Relaxed structures from a DFT study of Ir on Mo's site in free-standing monolayer 2H-MoSe2

They can include metastable forms and reference structures, such as a clean host or a free molecule. Learned potentials proposed many of the starting structures, and made any amorphous part.

A slab (IrMo35Se72, charge +2, net moment 1 μB), relaxed in r2SCAN+rVV10:
108
Lattice="19.822 0 0 -9.911 17.1663 0 0 0 19" pbc="T T F"
Se 3.307 1.9 7.84
Se 6.611 1.909 7.838
Se 9.903 1.912 7.839
Se 13.19 1.915 7.84
Se 16.471 1.934 7.831
Se -1.661 4.783 7.819
Se 1.642 4.751 7.836
Se 4.956 4.763 7.842
Se 8.254 4.771 7.84
Se 11.55 4.775 7.84
Se 14.847 4.785 7.84
Se -3.308 7.628 7.841
Se 0.003 7.62 7.846
Se 3.307 7.618 7.844
Se 6.608 7.628 7.839
Se 9.906 7.631 7.84
Se 13.206 7.633 7.839
Se -4.95 10.482 7.841
Se -1.644 10.483 7.842
Se 1.66 10.485 7.842
Se 4.966 10.492 7.844
Se 8.264 10.492 7.842
Se 11.563 10.485 7.838
Se -6.58 13.328 7.838
Se -3.286 13.341 7.839
Se 0.01 13.348 7.841
Se 3.312 13.353 7.845
Se 6.617 13.368 7.836
Se 9.918 13.351 7.84
Se -8.18 16.166 7.822
Se -4.922 16.199 7.838
Se -1.642 16.211 7.841
Se 1.65 16.216 7.841
Se 4.939 16.212 7.819
Se -0.038 1.852 7.908
Se 8.288 16.273 7.907
Mo 6.617 0.004 9.501
Mo 9.912 0.006 9.5
Mo 13.213 0.004 9.5
Mo 16.435 0.042 9.5
Mo 1.654 2.853 9.501
Mo 4.958 2.852 9.501
Mo 8.254 2.863 9.501
Mo 11.547 2.867 9.5
Mo 14.834 2.879 9.5
Mo 18.091 2.911 9.5
Mo -0.007 5.701 9.501
Mo 3.297 5.702 9.501
Mo 6.604 5.722 9.501
Mo 9.903 5.726 9.501
Mo 13.2 5.732 9.5
Mo 16.513 5.72 9.5
Mo -1.653 8.575 9.5
Mo 1.658 8.575 9.501
Mo 4.962 8.578 9.501
Mo 8.257 8.584 9.501
Mo 11.558 8.586 9.501
Mo 14.861 8.579 9.5
Mo -3.297 11.437 9.5
Mo 0.008 11.439 9.5
Mo 3.313 11.442 9.5
Mo 9.92 11.446 9.5
Mo 13.216 11.433 9.5
Mo 6.621 11.459 9.5
Mo -8.225 14.293 9.5
Mo -4.936 14.293 9.501
Mo -1.643 14.302 9.5
Mo 1.658 14.309 9.5
Mo 4.97 14.321 9.5
Mo 8.267 14.306 9.5
Ir -9.738 17.066 9.501
Mo -6.58 17.141 9.501
Se -0.039 1.852 11.093
Se 8.288 16.272 11.093
Se 3.307 1.9 11.161
Se 6.611 1.909 11.164
Se 9.903 1.911 11.162
Se 13.19 1.915 11.16
Se 16.471 1.934 11.169
Se -1.661 4.783 11.181
Se 1.641 4.751 11.165
Se 4.956 4.763 11.159
Se 8.255 4.771 11.161
Se 11.551 4.775 11.161
Se 14.846 4.785 11.161
Se -3.308 7.628 11.159
Se 0.003 7.62 11.155
Se 3.307 7.618 11.157
Se 6.608 7.628 11.162
Se 9.906 7.631 11.161
Se 13.206 7.633 11.162
Se -4.95 10.482 11.16
Se -1.644 10.483 11.159
Se 1.66 10.485 11.159
Se 4.966 10.492 11.157
Se 8.264 10.492 11.159
Se 11.563 10.486 11.163
Se -6.58 13.328 11.163
Se -3.286 13.341 11.162
Se 0.01 13.348 11.159
Se 3.312 13.353 11.154
Se 6.617 13.368 11.164
Se 9.918 13.351 11.161
Se -8.18 16.166 11.179
Se -4.922 16.199 11.163
Se -1.642 16.211 11.16
Se 1.651 16.216 11.159
Se 4.938 16.212 11.181

A slab (IrMo35Se72, net moment 1 μB), relaxed in r2SCAN+rVV10:
108
Lattice="19.822 0 0 -9.911 17.1663 0 0 0 19" pbc="T T F"
Se 3.367 1.943 7.825
Se 6.635 1.91 7.846
Se 9.921 1.908 7.842
Se 13.216 1.905 7.841
Se -1.637 4.772 7.817
Se 1.656 4.764 7.823
Se 4.971 4.791 7.846
Se 8.271 4.774 7.843
Se 11.572 4.77 7.844
Se 14.876 4.765 7.848
Se -3.303 7.627 7.846
Se 3.302 7.627 7.841
Se 6.613 7.635 7.843
Se 9.917 7.633 7.844
Se 13.218 7.631 7.842
Se -4.96 10.495 7.845
Se -1.658 10.487 7.842
Se 1.641 10.482 7.842
Se 4.943 10.478 7.842
Se 8.258 10.489 7.84
Se 11.562 10.497 7.848
Se -0.011 13.345 7.842
Se 3.278 13.334 7.838
Se 6.572 13.32 7.843
Se -6.607 13.367 7.831
Se -3.31 13.355 7.849
Se 9.91 13.357 7.847
Se 8.128 16.137 7.79
Se -4.938 16.216 7.817
Se -1.647 16.211 7.839
Se 1.638 16.206 7.842
Se 4.907 16.189 7.839
Se 16.522 1.89 7.852
Se 0.001 7.621 7.851
Se -8.296 16.291 7.933
Se 0.027 1.777 7.964
Mo 9.91 -0.002 9.5
Mo 3.417 0.08 9.5
Mo -1.671 2.917 9.5
Mo 1.767 2.894 9.5
Mo 4.992 2.883 9.5
Mo 8.28 2.866 9.5
Mo 11.571 2.86 9.501
Mo 14.866 2.853 9.501
Mo -3.286 5.717 9.501
Mo 0.004 5.701 9.501
Mo 3.296 5.729 9.501
Mo 6.623 5.734 9.501
Mo 9.92 5.726 9.501
Mo 13.222 5.724 9.501
Mo -4.957 8.585 9.501
Mo -1.655 8.582 9.501
Mo 1.654 8.58 9.501
Mo 4.953 8.578 9.501
Mo 8.264 8.588 9.501
Mo 11.568 8.586 9.501
Mo -3.307 11.443 9.501
Mo -0.008 11.439 9.501
Mo 3.291 11.434 9.501
Mo 6.596 11.424 9.5
Mo 9.902 11.449 9.5
Mo -6.608 11.462 9.5
Mo -8.241 14.292 9.5
Mo -4.968 14.321 9.5
Mo -1.652 14.308 9.5
Mo 1.639 14.296 9.5
Mo 4.92 14.284 9.5
Mo 8.216 14.28 9.5
Ir 9.681 16.946 9.5
Mo 6.552 17.126 9.5
Mo -3.293 17.154 9.5
Mo 3.285 17.161 9.5
Se 0.027 1.777 11.036
Se 16.522 1.89 11.149
Se -8.297 16.291 11.067
Se 3.367 1.943 11.175
Se 6.635 1.909 11.154
Se 9.921 1.908 11.159
Se 13.216 1.905 11.16
Se -1.637 4.772 11.185
Se 1.656 4.764 11.178
Se 4.971 4.791 11.155
Se 8.271 4.773 11.158
Se 11.571 4.769 11.157
Se 14.876 4.765 11.154
Se -3.303 7.627 11.156
Se 0.001 7.62 11.151
Se 3.302 7.627 11.161
Se 6.613 7.635 11.159
Se 9.917 7.633 11.157
Se 13.218 7.631 11.159
Se -4.96 10.496 11.157
Se -1.658 10.487 11.16
Se 1.641 10.483 11.16
Se 4.943 10.478 11.159
Se 8.258 10.489 11.16
Se 11.562 10.498 11.153
Se -0.011 13.345 11.159
Se 3.278 13.334 11.163
Se 6.572 13.32 11.158
Se -6.607 13.367 11.17
Se -3.31 13.356 11.151
Se 9.91 13.358 11.153
Se 8.129 16.137 11.21
Se -4.938 16.216 11.183
Se -1.648 16.211 11.161
Se 1.638 16.206 11.159
Se 4.907 16.189 11.162

A slab (IrMo35Se72, net moment 1 μB), relaxed in r2SCAN+rVV10:
108
Lattice="19.822 0 0 -9.911 17.1663 0 0 0 19" pbc="T T F"
Se 0.076 1.962 7.741
Se 3.39 1.948 7.772
Se 6.646 1.913 7.806
Se 9.93 1.907 7.806
Se 13.225 1.896 7.805
Se 16.544 1.865 7.812
Se -1.631 4.749 7.785
Se 14.88 4.748 7.805
Se 1.681 4.801 7.762
Se 4.985 4.8 7.8
Se 8.28 4.777 7.806
Se 11.577 4.768 7.807
Se -3.305 7.62 7.804
Se -0.002 7.628 7.801
Se 3.307 7.642 7.8
Se 6.618 7.643 7.81
Se 9.92 7.637 7.813
Se 13.218 7.631 7.807
Se -4.974 10.504 7.813
Se -1.667 10.491 7.806
Se 1.636 10.487 7.809
Se 4.939 10.481 7.816
Se 8.256 10.495 7.821
Se 11.551 10.507 7.82
Se -0.018 13.347 7.81
Se 3.275 13.334 7.815
Se 6.561 13.311 7.828
Se -6.646 13.397 7.817
Se -3.326 13.362 7.816
Se 9.883 13.372 7.848
Se 8.158 16.125 7.813
Se -4.946 16.225 7.79
Se -1.651 16.213 7.805
Se 1.639 16.202 7.809
Se 4.918 16.181 7.827
Se -8.323 16.351 7.913
Mo -1.616 2.843 9.432
Mo 1.775 2.914 9.416
Mo 0.016 5.707 9.443
Mo 9.911 -0.002 9.466
Mo 3.403 0.096 9.465
Mo 14.884 2.835 9.461
Mo 5.003 2.894 9.455
Mo 8.288 2.869 9.463
Mo 11.582 2.858 9.464
Mo -3.286 5.702 9.454
Mo 3.311 5.744 9.455
Mo 6.631 5.739 9.463
Mo 9.928 5.726 9.465
Mo 13.229 5.718 9.461
Mo -1.657 8.579 9.459
Mo 1.649 8.58 9.462
Mo 4.952 8.58 9.469
Mo 8.266 8.589 9.473
Mo 11.57 8.589 9.469
Mo 14.864 8.582 9.463
Mo -3.316 11.448 9.466
Mo -0.017 11.439 9.466
Mo 3.282 11.432 9.474
Mo 6.586 11.418 9.484
Mo 9.897 11.449 9.486
Mo -6.624 11.471 9.471
Mo -8.275 14.344 9.488
Mo -4.979 14.331 9.47
Mo -1.662 14.31 9.467
Mo 1.632 14.296 9.471
Mo 4.914 14.271 9.487
Mo 8.17 14.272 9.516
Mo 6.584 17.106 9.489
Mo -3.293 17.163 9.465
Mo 3.283 17.161 9.471
Ir 9.643 16.841 9.576
Se 0.078 1.777 10.951
Se 6.639 1.918 11.116
Se 9.928 1.909 11.122
Se 13.228 1.904 11.126
Se 16.559 1.895 11.111
Se 3.365 1.968 11.121
Se -1.621 4.732 11.101
Se 1.669 4.768 11.115
Se 4.978 4.797 11.115
Se 8.278 4.775 11.121
Se 11.58 4.768 11.12
Se 14.886 4.752 11.112
Se -3.3 7.613 11.113
Se -0.004 7.613 11.108
Se 3.299 7.629 11.124
Se 6.614 7.634 11.127
Se 9.923 7.63 11.126
Se 13.224 7.625 11.122
Se -4.968 10.497 11.119
Se -1.668 10.483 11.121
Se 1.629 10.477 11.126
Se 4.93 10.469 11.136
Se 8.254 10.482 11.141
Se 11.563 10.497 11.13
Se -0.023 13.344 11.126
Se 3.261 13.33 11.141
Se -6.627 13.382 11.134
Se -3.322 13.36 11.119
Se 9.898 13.355 11.146
Se -4.943 16.232 11.146
Se -1.651 16.215 11.126
Se 1.633 16.206 11.128
Se 4.899 16.191 11.137
Se -8.275 16.295 11.087
Se 6.538 13.291 11.162
Se 8.076 16.1 11.259

A slab (IrMo35Se72, net moment 3 μB), relaxed in r2SCAN+rVV10:
108
Lattice="19.822 0 0 -9.911 17.1663 0 0 0 19" pbc="T T F"
Se 3.312 1.912 7.844
Se 6.612 1.906 7.843
Se 9.91 1.906 7.841
Se 13.208 1.906 7.843
Se 16.509 1.911 7.845
Se -1.652 4.794 7.826
Se 1.65 4.792 7.827
Se 4.957 4.773 7.843
Se 8.259 4.768 7.843
Se 11.561 4.768 7.843
Se 14.863 4.772 7.843
Se -3.306 7.634 7.842
Se -0.001 7.638 7.844
Se 3.304 7.633 7.842
Se 6.606 7.628 7.842
Se 9.91 7.628 7.843
Se 13.213 7.628 7.841
Se -4.953 10.486 7.842
Se -1.651 10.49 7.841
Se 1.649 10.49 7.841
Se 4.951 10.486 7.842
Se 8.255 10.485 7.844
Se 11.565 10.485 7.844
Se -6.586 13.338 7.827
Se -3.296 13.346 7.844
Se -0.001 13.349 7.841
Se 3.294 13.345 7.844
Se 6.585 13.339 7.827
Se 9.91 13.34 7.844
Se -4.935 16.199 7.827
Se -1.648 16.21 7.842
Se 1.646 16.21 7.842
Se 4.932 16.198 7.826
Se -0.002 1.912 7.888
Se -8.252 16.207 7.885
Se 8.253 16.21 7.889
Mo 3.374 0.004 9.5
Mo 9.91 -0.001 9.5
Mo 16.443 0.002 9.5
Mo 1.692 2.919 9.5
Mo 4.964 2.866 9.5
Mo 8.261 2.86 9.5
Mo 11.559 2.859 9.5
Mo 14.856 2.865 9.5
Mo 18.13 2.923 9.5
Mo -3.302 5.729 9.5
Mo -0.001 5.73 9.5
Mo 3.299 5.729 9.5
Mo 6.608 5.724 9.5
Mo 9.91 5.721 9.5
Mo 13.213 5.724 9.5
Mo -1.655 8.587 9.5
Mo 1.653 8.587 9.5
Mo 4.955 8.582 9.5
Mo 8.256 8.58 9.5
Mo 11.564 8.579 9.5
Mo 14.865 8.582 9.5
Mo -6.6 11.442 9.5
Mo -3.301 11.439 9.5
Mo -0.001 11.443 9.5
Mo 3.299 11.439 9.5
Mo 6.598 11.442 9.5
Mo 9.91 11.432 9.5
Mo 8.228 14.239 9.5
Mo 11.593 14.24 9.5
Mo -4.949 14.3 9.5
Mo -1.647 14.303 9.5
Mo 1.645 14.303 9.5
Mo 4.947 14.3 9.5
Ir -9.905 17.162 9.501
Mo -3.299 17.159 9.5
Mo 3.297 17.158 9.5
Se -0.002 1.911 11.111
Se -8.252 16.207 11.115
Se 8.254 16.21 11.111
Se 3.313 1.912 11.157
Se 6.612 1.906 11.156
Se 9.91 1.907 11.158
Se 13.208 1.906 11.156
Se 16.509 1.911 11.155
Se -1.652 4.794 11.174
Se 1.65 4.792 11.173
Se 4.957 4.773 11.156
Se 8.259 4.768 11.157
Se 11.561 4.768 11.156
Se 14.863 4.772 11.156
Se -3.306 7.634 11.158
Se -0.001 7.638 11.156
Se 3.304 7.633 11.158
Se 6.607 7.628 11.158
Se 9.91 7.628 11.157
Se 13.213 7.628 11.158
Se -4.953 10.486 11.158
Se -1.651 10.49 11.159
Se 1.649 10.49 11.159
Se 4.951 10.486 11.158
Se 8.255 10.484 11.156
Se 11.565 10.484 11.156
Se -6.586 13.338 11.173
Se -3.296 13.346 11.156
Se -0.001 13.349 11.159
Se 3.294 13.345 11.156
Se 6.584 13.338 11.173
Se 9.91 13.339 11.157
Se -4.935 16.199 11.173
Se -1.648 16.21 11.158
Se 1.645 16.21 11.158
Se 4.932 16.198 11.174

A slab (IrMo35Se72, net moment 1 μB), relaxed in r2SCAN+rVV10:
108
Lattice="19.822 0 0 -9.911 17.1663 0 0 0 19" pbc="T T F"
Se -8.042 16.1 7.585
Se 3.34 1.915 7.729
Se -0.034 1.981 7.709
Se -4.841 16.18 7.725
Se 6.644 1.915 7.766
Se 9.929 1.913 7.806
Se 13.21 1.905 7.838
Se -1.678 4.789 7.781
Se 1.655 4.788 7.758
Se 4.971 4.787 7.775
Se 8.273 4.786 7.801
Se 11.564 4.778 7.822
Se 14.853 4.759 7.833
Se -3.314 7.627 7.813
Se -0.001 7.627 7.799
Se 3.311 7.636 7.798
Se 9.912 7.649 7.821
Se 13.205 7.637 7.823
Se 6.619 7.651 7.81
Se -4.952 10.477 7.807
Se -1.643 10.475 7.803
Se 1.66 10.486 7.81
Se 4.96 10.503 7.824
Se 8.263 10.522 7.839
Se 11.544 10.511 7.822
Se -6.575 13.314 7.786
Se -3.266 13.322 7.779
Se 0.021 13.337 7.805
Se 3.311 13.35 7.838
Se -1.606 16.201 7.783
Se 1.663 16.204 7.818
Se 16.48 1.854 7.87
Se 6.612 13.393 7.893
Se 9.847 13.415 7.862
Se 4.96 16.208 7.885
Se 8.346 16.312 8.08
Ir 0.489 0.093 9.174
Mo -6.515 17.111 9.347
Mo 6.645 -0.001 9.422
Mo 1.64 2.862 9.376
Mo 4.975 2.861 9.406
Mo 8.266 2.867 9.448
Mo 18.111 2.907 9.449
Mo 0.001 5.707 9.44
Mo 3.303 5.711 9.436
Mo -8.213 14.343 9.416
Mo -4.908 14.299 9.42
Mo -1.637 14.294 9.448
Mo 9.917 -0.001 9.461
Mo 11.557 2.87 9.481
Mo 14.846 2.864 9.507
Mo -3.307 5.725 9.472
Mo 6.611 5.73 9.452
Mo 9.911 5.736 9.473
Mo 13.208 5.733 9.483
Mo -4.957 8.584 9.474
Mo -1.652 8.574 9.462
Mo 1.653 8.573 9.458
Mo 4.956 8.581 9.468
Mo 8.263 8.599 9.481
Mo 11.559 8.602 9.481
Mo -6.6 11.439 9.463
Mo -3.293 11.434 9.457
Mo 0.002 11.431 9.465
Mo 3.297 11.434 9.483
Mo 6.597 11.443 9.499
Mo 9.918 11.482 9.496
Mo 1.645 14.297 9.481
Mo 4.924 14.298 9.537
Mo 3.271 17.164 9.501
Mo 8.215 14.333 9.613
Mo 6.521 17.159 9.627
Se -0.049 1.778 10.954
Se 3.306 1.877 11.017
Se -8.2 16.235 11.008
Se 6.604 1.907 11.083
Se 9.897 1.91 11.121
Se 1.65 4.715 11.08
Se 4.953 4.749 11.088
Se -1.639 4.778 11.125
Se 8.252 4.77 11.114
Se 11.553 4.78 11.137
Se 14.86 4.787 11.144
Se -3.302 7.63 11.129
Se 0.005 7.607 11.108
Se 3.3 7.604 11.11
Se 6.606 7.626 11.124
Se 9.91 7.64 11.136
Se 13.211 7.643 11.137
Se -4.947 10.496 11.124
Se -1.649 10.478 11.12
Se 1.643 10.468 11.127
Se 4.943 10.472 11.142
Se 8.269 10.505 11.147
Se 11.572 10.513 11.14
Se -3.29 13.347 11.103
Se -0.011 13.337 11.124
Se -6.575 13.371 11.081
Se -4.915 16.21 11.068
Se -1.648 16.208 11.104
Se 1.619 16.204 11.143
Se 13.188 1.915 11.157
Se 16.511 1.945 11.186
Se 3.264 13.324 11.161
Se 6.558 13.315 11.198
Se 9.95 13.411 11.156
Se 4.851 16.192 11.216
Se 7.99 16.105 11.415

A slab (IrMo35Se72, charge +1), relaxed in r2SCAN+rVV10:
108
Lattice="19.822 0 0 -9.911 17.1663 0 0 0 19" pbc="T T F"
Se 6.649 1.916 7.843
Se 9.927 1.911 7.84
Se 13.215 1.905 7.837
Se 16.525 1.89 7.844
Se 3.394 1.959 7.819
Se -1.629 4.731 7.837
Se 1.671 4.769 7.818
Se 4.985 4.8 7.843
Se 8.279 4.78 7.84
Se 11.575 4.772 7.842
Se 14.875 4.757 7.844
Se -3.303 7.613 7.846
Se -0.001 7.61 7.849
Se 3.306 7.63 7.839
Se 6.618 7.641 7.84
Se 9.921 7.637 7.842
Se 13.218 7.631 7.84
Se -4.97 10.499 7.847
Se -1.665 10.483 7.842
Se 1.637 10.479 7.842
Se 4.942 10.479 7.841
Se 8.258 10.492 7.838
Se 11.557 10.503 7.845
Se -0.017 13.345 7.842
Se 3.274 13.334 7.838
Se 6.563 13.317 7.839
Se -6.628 13.389 7.838
Se -3.321 13.36 7.849
Se 9.899 13.365 7.844
Se 8.127 16.136 7.791
Se -4.946 16.229 7.819
Se -1.65 16.215 7.839
Se 1.635 16.206 7.841
Se 4.903 16.191 7.839
Se 0.071 1.802 7.936
Se -8.315 16.326 7.937
Mo 6.617 -0.001 9.5
Mo 9.91 0.002 9.5
Mo 13.194 0 9.5
Mo 3.406 0.103 9.5
Mo -1.638 2.836 9.499
Mo 14.87 2.843 9.5
Mo 1.793 2.898 9.499
Mo 5.011 2.893 9.5
Mo 8.289 2.873 9.5
Mo 11.576 2.863 9.5
Mo -3.286 5.693 9.499
Mo 0.014 5.688 9.499
Mo 3.308 5.731 9.5
Mo 6.633 5.742 9.5
Mo 9.926 5.731 9.5
Mo 13.225 5.723 9.5
Mo -1.656 8.573 9.5
Mo 1.653 8.573 9.5
Mo 4.956 8.581 9.5
Mo 8.268 8.594 9.5
Mo 11.569 8.591 9.5
Mo 14.863 8.581 9.5
Mo -3.315 11.446 9.5
Mo -0.014 11.436 9.5
Mo 3.289 11.434 9.5
Mo 6.597 11.426 9.5
Mo -6.624 11.473 9.5
Mo 9.897 11.455 9.5
Mo -8.274 14.329 9.5
Mo -4.978 14.334 9.5
Mo -1.66 14.311 9.5
Mo 1.636 14.297 9.5
Mo 4.919 14.284 9.5
Mo 8.201 14.293 9.5
Ir 9.632 17.005 9.5
Mo 6.568 17.121 9.5
Se 0.071 1.802 11.063
Se -8.315 16.327 11.063
Se 6.649 1.917 11.157
Se 9.927 1.911 11.16
Se 13.215 1.905 11.163
Se 16.525 1.89 11.156
Se 3.394 1.96 11.181
Se -1.629 4.731 11.162
Se 1.671 4.769 11.181
Se 4.984 4.8 11.157
Se 8.279 4.78 11.16
Se 11.575 4.772 11.158
Se 14.875 4.757 11.155
Se -3.303 7.612 11.153
Se -0.001 7.61 11.15
Se 3.306 7.629 11.161
Se 6.618 7.641 11.16
Se 9.921 7.637 11.158
Se 13.218 7.631 11.16
Se -4.97 10.499 11.154
Se -1.665 10.483 11.158
Se 1.637 10.479 11.158
Se 4.942 10.479 11.16
Se 8.258 10.492 11.163
Se 11.557 10.503 11.156
Se -0.017 13.345 11.158
Se 3.274 13.334 11.163
Se 6.563 13.317 11.161
Se -6.628 13.389 11.163
Se -3.321 13.36 11.151
Se 9.899 13.366 11.156
Se 8.127 16.136 11.209
Se -4.946 16.229 11.181
Se -1.65 16.215 11.161
Se 1.635 16.206 11.16
Se 4.904 16.192 11.161

A slab (IrMo35Se72, charge +1, net moment 2 μB), relaxed in r2SCAN+rVV10:
108
Lattice="19.822 0 0 -9.911 17.1663 0 0 0 19" pbc="T T F"
Se 3.332 1.914 7.838
Se 6.622 1.912 7.841
Se 9.911 1.911 7.84
Se 13.201 1.912 7.841
Se 16.49 1.913 7.838
Se -1.648 4.768 7.823
Se 1.649 4.767 7.823
Se 4.963 4.777 7.842
Se 8.262 4.774 7.841
Se 11.56 4.774 7.841
Se 14.86 4.777 7.842
Se -3.305 7.625 7.843
Se 0 7.621 7.848
Se 3.306 7.625 7.843
Se 6.611 7.633 7.84
Se 9.911 7.634 7.841
Se 13.212 7.633 7.84
Se -4.954 10.487 7.842
Se -1.65 10.484 7.841
Se 1.651 10.484 7.841
Se 4.955 10.487 7.842
Se 8.26 10.493 7.841
Se 11.562 10.493 7.842
Se -6.593 13.346 7.837
Se -3.295 13.344 7.843
Se 0 13.346 7.841
Se 3.295 13.344 7.842
Se 6.594 13.346 7.838
Se 9.912 13.357 7.844
Se -4.918 16.2 7.825
Se -1.642 16.212 7.841
Se 1.643 16.212 7.841
Se 4.918 16.2 7.825
Se 0 1.802 7.94
Se -8.207 16.213 7.859
Se 8.207 16.212 7.857
Mo 3.393 0.014 9.5
Mo 6.62 -0.001 9.5
Mo 9.911 0.004 9.5
Mo 13.203 -0.001 9.5
Mo 16.431 0.013 9.5
Mo 1.706 2.895 9.5
Mo 4.974 2.87 9.5
Mo 8.266 2.866 9.5
Mo 11.557 2.866 9.5
Mo 14.848 2.87 9.5
Mo 18.117 2.897 9.5
Mo -3.298 5.717 9.5
Mo 0 5.701 9.5
Mo 3.299 5.717 9.5
Mo 6.612 5.729 9.5
Mo 9.911 5.728 9.5
Mo 13.21 5.729 9.5
Mo -1.654 8.578 9.5
Mo 1.655 8.578 9.5
Mo 4.958 8.581 9.5
Mo 8.261 8.588 9.5
Mo 11.562 8.588 9.5
Mo 14.864 8.581 9.5
Mo -6.606 11.445 9.5
Mo -3.301 11.438 9.5
Mo 0 11.438 9.5
Mo 3.302 11.438 9.5
Mo 6.607 11.445 9.5
Mo 9.911 11.449 9.5
Mo -8.234 14.296 9.499
Mo -4.945 14.305 9.5
Mo -1.646 14.304 9.5
Mo 1.647 14.304 9.5
Mo 4.945 14.304 9.5
Mo 8.236 14.298 9.5
Ir 9.91 16.972 9.5
Se 0 1.802 11.06
Se -8.208 16.213 11.14
Se 8.207 16.212 11.142
Se 3.332 1.914 11.162
Se 6.622 1.912 11.159
Se 9.911 1.911 11.16
Se 13.201 1.912 11.159
Se 16.49 1.913 11.162
Se -1.648 4.768 11.177
Se 1.649 4.767 11.177
Se 4.963 4.777 11.158
Se 8.262 4.774 11.159
Se 11.56 4.774 11.158
Se 14.86 4.777 11.158
Se -3.305 7.625 11.157
Se 0 7.621 11.153
Se 3.306 7.625 11.157
Se 6.611 7.633 11.16
Se 9.911 7.634 11.159
Se 13.212 7.633 11.16
Se -4.954 10.487 11.158
Se -1.65 10.484 11.159
Se 1.651 10.484 11.159
Se 4.955 10.487 11.158
Se 8.261 10.493 11.158
Se 11.562 10.493 11.158
Se -6.593 13.346 11.163
Se -3.295 13.344 11.157
Se 0 13.346 11.159
Se 3.295 13.344 11.157
Se 6.594 13.347 11.162
Se 9.912 13.357 11.156
Se -4.918 16.2 11.175
Se -1.642 16.212 11.159
Se 1.643 16.212 11.159
Se 4.918 16.2 11.174

A slab (IrMo35Se72, charge +2, net moment 1 μB), relaxed in HSE06:
108
Lattice="19.6876 0 0 -9.8438 17.05 0 0 0 19" pbc="T T F"
Se 3.284 1.887 7.847
Se 6.566 1.895 7.844
Se 9.834 1.899 7.845
Se 13.098 1.903 7.847
Se 16.356 1.924 7.84
Se 1.63 4.719 7.842
Se 4.921 4.73 7.849
Se 8.197 4.739 7.847
Se 11.471 4.744 7.847
Se -1.651 4.753 7.825
Se 14.744 4.755 7.847
Se -3.285 7.578 7.848
Se 6.563 7.578 7.845
Se 9.838 7.581 7.847
Se 13.116 7.584 7.845
Se -4.914 10.41 7.847
Se -1.631 10.412 7.848
Se 1.65 10.414 7.848
Se 8.208 10.423 7.849
Se 11.486 10.416 7.844
Se -6.53 13.235 7.845
Se -3.261 13.249 7.845
Se 0.011 13.257 7.848
Se 6.572 13.278 7.842
Se 9.852 13.262 7.847
Se -8.113 16.05 7.823
Se -4.883 16.088 7.844
Se -1.629 16.1 7.848
Se 1.638 16.106 7.848
Se 4.902 16.103 7.825
Se -0.04 1.835 7.917
Se 0.003 7.569 7.853
Se 3.284 7.567 7.85
Se 4.932 10.422 7.85
Se 3.291 13.263 7.853
Se 8.234 16.167 7.916
Mo 6.575 0.002 9.5
Mo 9.845 0.005 9.5
Mo 13.121 0.004 9.5
Mo 16.321 0.041 9.5
Mo 1.641 2.834 9.5
Mo 4.923 2.831 9.5
Mo 8.196 2.844 9.5
Mo 11.467 2.849 9.5
Mo 14.73 2.862 9.5
Mo 17.968 2.895 9.5
Mo -0.007 5.661 9.5
Mo 3.272 5.664 9.5
Mo 6.558 5.684 9.5
Mo 9.835 5.689 9.5
Mo 13.11 5.695 9.5
Mo 16.401 5.684 9.5
Mo -1.641 8.517 9.5
Mo 1.647 8.518 9.5
Mo 4.928 8.521 9.5
Mo 8.2 8.528 9.5
Mo 11.479 8.53 9.5
Mo 14.762 8.521 9.5
Mo -3.272 11.359 9.5
Mo 0.01 11.361 9.5
Mo 3.291 11.365 9.5
Mo 6.574 11.384 9.5
Mo 9.854 11.371 9.5
Mo 13.129 11.355 9.5
Mo -8.163 14.198 9.5
Mo -4.898 14.195 9.5
Mo -1.63 14.204 9.5
Mo 1.647 14.212 9.5
Mo 4.937 14.226 9.5
Mo 8.21 14.212 9.5
Ir -9.658 16.942 9.5
Mo -6.534 17.02 9.5
Se -0.04 1.835 11.083
Se 0.003 7.569 11.147
Se 3.284 7.567 11.15
Se 4.932 10.422 11.15
Se 3.291 13.263 11.147
Se 8.234 16.167 11.083
Se 3.284 1.887 11.153
Se 6.566 1.895 11.156
Se 9.834 1.899 11.155
Se 13.098 1.903 11.153
Se 16.356 1.923 11.16
Se 1.63 4.719 11.158
Se 4.921 4.73 11.151
Se 8.197 4.739 11.153
Se 11.471 4.744 11.153
Se -1.651 4.753 11.175
Se 14.744 4.755 11.153
Se -3.285 7.578 11.152
Se 6.563 7.578 11.155
Se 9.838 7.581 11.153
Se 13.116 7.584 11.155
Se -4.914 10.41 11.153
Se -1.631 10.412 11.152
Se 1.65 10.414 11.152
Se 8.208 10.423 11.151
Se 11.486 10.416 11.156
Se -6.53 13.235 11.156
Se -3.261 13.249 11.155
Se 0.011 13.257 11.152
Se 6.572 13.278 11.158
Se 9.852 13.262 11.153
Se -8.113 16.051 11.177
Se -4.883 16.088 11.156
Se -1.629 16.1 11.153
Se 1.638 16.106 11.153
Se 4.902 16.103 11.175
